Trigonal Ti2Ir3Sn2 from first principles

The starting structure is a guess, made by putting other elements into another crystal's structure, and relaxing or resizing it with learned potentials.

Our DFT code relaxed the cell in r2SCAN, with our DFT code's soft PAW datasets, plane waves to 500 eV, Gaussian smearing of 0.1 eV. That geometry also served for the hybrid HSE06 (our DFT code). A copy was also relaxed with PBEsol (our DFT code) and the machine-learned potential PET-OMat-S.

Computing times, on virtual CPUs of a shared AMD EPYC server
Method | k-points | One run
r2SCAN (our DFT code) | 9×9×9 | 94 s on 1 CPU
r2SCAN (VASP) | 9×9×9 | not given
PBEsol (our DFT code) | 9×9×9 | 62 s on 1 CPU
r2SCAN+SOC (our DFT code) | 9×9×9 | 2.4 min on 2 CPUs
HSE06 (our DFT code) | 9×9×9 | 1.7 min on 12 CPUs
PET-OMat-S | n/a | under 1 s on 1 CPU
One run is the wall time to compute the 7-atom cell from scratch, at fixed geometry with those k-points, plus any analysis of its bands, orbitals and charges, which differs between methods.

HSE06 tends to make a metal's bands too wide and its moments too large, so a GGA is often nearer to measurement. The density of states is a broadened average over interpolated bands, and can be 20% or more from the value at the Fermi level itself.

Trigonal, R3m (No. 160, hexagonal axes), with a = 4.409 Å, c = 21.642 Å
Ti 3a (0, 0, 0.9993), 3a (0, 0, 0.4926)
Sn 3a (0, 0, 0.2523), 3a (0, 0, 0.7417)
Ir 3a (0, 0, 0.1233), 3a (0, 0, 0.6201), 3a (0, 0, 0.8686)

Property | r2SCAN | HSE06 | PBEsol | PET-OMat-S
Formation energy (eV/atom) | −0.656 | n/a | −0.588 | −0.609
Volume per atom (Å³) | 17.35 | n/a | 17.09 | 17.63
Density of states at E_F (states/eV per atom) | 1.04 | 0.86 | 1.07 | n/a
Highest phonon at Γ (cm⁻¹) | n/a | n/a | 252 | 247

It has no band gap in r2SCAN, and the states at the Fermi level are mainly Ti d and Ir d. It has none in HSE06 either.

At 0 K, PBEsol finds it unstable against strain.